Relaxed structures: Fm-3m K2Te(110) on F-43m InP(110)

1 cell of K2Te(110) on 2 of InP(110), with [1-10] along [001]; the film is strained by +2.4% and +2.4% in the plane and −1.7% along its normal. The learned potential PET-MAD placed the film on the substrate, for up to three pairs of terminations. DFT then relaxed up to 6 Å on each side of the interface, with the rest of the substrate held and the rest of the film rigid, and the same atoms of each slab alone.

The interface (22 In, 14 K, 22 P and 7 Te atoms), relaxed in r2SCAN+rVV10:
65
Lattice="0 5.886 0 -8.3241 0 0 0 0 53.76" pbc="T T F"
P -6.245 4.235 6.734
P -2.083 4.235 6.734
In -4.165 5.468 7.395
In -0.003 5.468 7.395
In -6.24 2.93 8.954
In -2.079 2.93 8.954
P -8.322 1.466 9.054
P -4.16 1.466 9.054
P -6.242 4.383 11.088
P -2.08 4.383 11.088
In -8.322 5.865 11.148
In -4.16 5.865 11.148
P -4.162 1.472 13.194
P 0 1.472 13.194
In -6.243 2.943 13.194
In -2.081 2.943 13.194
In -4.162 0 15.275
In 0 0 15.275
P -6.243 4.415 15.275
P -2.081 4.415 15.275
P -4.162 1.472 17.356
P 0 1.472 17.356
In -6.243 2.943 17.356
In -2.081 2.943 17.356
In -4.162 0 19.437
In 0 0 19.437
P -6.243 4.415 19.437
P -2.081 4.415 19.437
P -4.162 1.472 21.518
P 0 1.472 21.518
In -6.243 2.943 21.518
In -2.081 2.943 21.518
In -4.173 0.002 23.609
P -6.234 4.389 23.621
P -2.087 4.415 23.591
In -8.311 5.866 23.564
P -8.308 1.527 25.62
P -4.165 1.432 25.733
In -2.124 2.937 25.679
In -6.182 2.97 25.765
In -0.048 5.481 27.197
P -2.093 4.236 27.84
In -4.113 5.789 27.788
P -6.274 4.336 27.928
K -0.357 2.55 29.802
Te -3.491 0.847 30.415
K -4.968 3.729 30.717
K -1.343 0.326 33.024
Te -7.59 3.355 33.084
K -5.653 0.485 33.184
Te -3.418 0.388 35.887
K -5.475 3.331 35.886
K -1.361 3.33 35.887
K -5.523 0.387 38.713
K -1.313 0.388 38.712
Te -7.58 3.33 38.713
Te -3.418 0.388 41.538
K -5.475 3.331 41.537
K -1.361 3.33 41.538
K -5.553 0.389 44.294
K -1.287 0.391 44.299
Te -7.587 3.335 44.414
Te -3.426 0.394 46.983
K -5.29 3.341 47.064
K -1.569 3.335 47.059

The strained slab of Fm-3m K2Te(110) alone (14 K and 7 Te atoms), relaxed in r2SCAN+rVV10:
21
Lattice="0 5.886 0 -8.3241 0 0 0 0 30.24" pbc="T T F"
Te -3.416 0.391 6.85
K -5.277 3.338 6.769
K -1.556 3.331 6.774
Te -7.574 3.332 9.42
K -5.541 0.385 9.538
K -1.275 0.388 9.533
Te -3.405 0.384 12.295
K -5.462 3.328 12.294
K -1.348 3.326 12.294
K -5.51 0.383 15.12
K -1.3 0.385 15.119
Te -7.567 3.327 15.12
Te -3.405 0.384 17.945
K -5.462 3.328 17.944
K -1.348 3.326 17.945
K -5.54 0.385 20.701
K -1.275 0.388 20.706
Te -7.574 3.331 20.821
Te -3.414 0.391 23.39
K -5.277 3.337 23.471
K -1.556 3.331 23.466
